Relaxed structures from a DFT study of one Pt atom on free-standing pristine monolayer 1H-MoSe2

They can include metastable forms and reference structures, such as a clean host or a free molecule. Learned potentials proposed many of the starting structures, and made any amorphous part.

A slab (Mo27PtSe54), relaxed in r2SCAN+rVV10:
82
Lattice="14.8664 8.5831 0 -14.8664 8.5831 0 0 0 17" pbc="T T F"
Se -12.861 9.158 6.577
Se -0.13 4.247 6.772
Se -9.668 9.383 6.825
Se 3.315 3.761 6.858
Se 1.657 6.868 6.937
Se 9.743 9.404 6.916
Se 13.077 9.437 6.941
Se 3.444 15.108 6.908
Se -0.036 15.181 6.907
Se -8.146 6.575 6.985
Se -4.897 6.627 7.026
Se 8.195 6.602 6.981
Se 4.931 6.66 6.974
Se -1.673 6.929 6.951
Se -6.525 9.481 6.99
Se 6.575 9.497 7.012
Se -3.305 9.594 7.017
Se 0.014 9.635 7.015
Se 3.323 9.568 7.013
Se -8.261 12.343 6.953
Se 5.026 12.343 7
Se 8.325 12.34 7.024
Se -4.973 12.372 6.985
Se -1.665 12.397 7
Se 1.691 12.394 6.998
Se -3.374 15.199 6.976
Se -3.204 3.717 7.105
Pt 1.217 2.555 7.803
Mo -11.276 10.274 8.449
Mo 1.717 16.045 8.465
Mo -1.261 2.668 8.608
Mo 4.941 4.725 8.595
Mo 1.628 5.019 8.576
Mo -9.811 7.566 8.587
Mo 9.821 7.557 8.65
Mo -8.211 10.42 8.61
Mo -6.642 13.291 8.638
Mo 3.384 13.306 8.648
Mo 0.011 13.35 8.634
Mo -1.672 16.108 8.596
Mo -4.912 4.723 8.692
Mo -1.634 5.174 8.682
Mo -6.549 7.581 8.664
Mo 6.57 7.575 8.652
Mo -3.309 7.709 8.691
Mo 0.01 7.747 8.675
Mo 3.308 7.653 8.656
Mo 11.284 10.201 8.651
Mo 8.233 10.417 8.677
Mo -4.952 10.501 8.67
Mo -1.65 10.532 8.682
Mo 1.677 10.526 8.675
Mo 4.97 10.474 8.681
Mo -3.342 13.328 8.652
Mo 6.667 13.283 8.672
Se 1.567 1.012 9.721
Se 3.257 3.708 10.131
Se -11.527 6.674 10.235
Se 0.048 15.288 10.234
Se -3.186 3.707 10.254
Se -0.021 4.085 10.307
Se -8.214 6.624 10.302
Se -4.922 6.641 10.342
Se 4.926 6.596 10.293
Se 8.196 6.587 10.313
Se 1.667 6.758 10.348
Se -9.834 9.447 10.279
Se 13.135 9.448 10.277
Se -6.589 9.504 10.312
Se 3.317 9.545 10.336
Se 6.576 9.472 10.334
Se 0.023 9.629 10.348
Se -8.309 12.336 10.269
Se 8.309 12.339 10.341
Se -4.988 12.395 10.325
Se -1.649 12.442 10.317
Se 1.683 12.436 10.311
Se 4.999 12.375 10.343
Se -3.329 15.227 10.291
Se -1.663 6.9 10.423
Se 9.763 9.39 10.407
Se -3.315 9.607 10.351
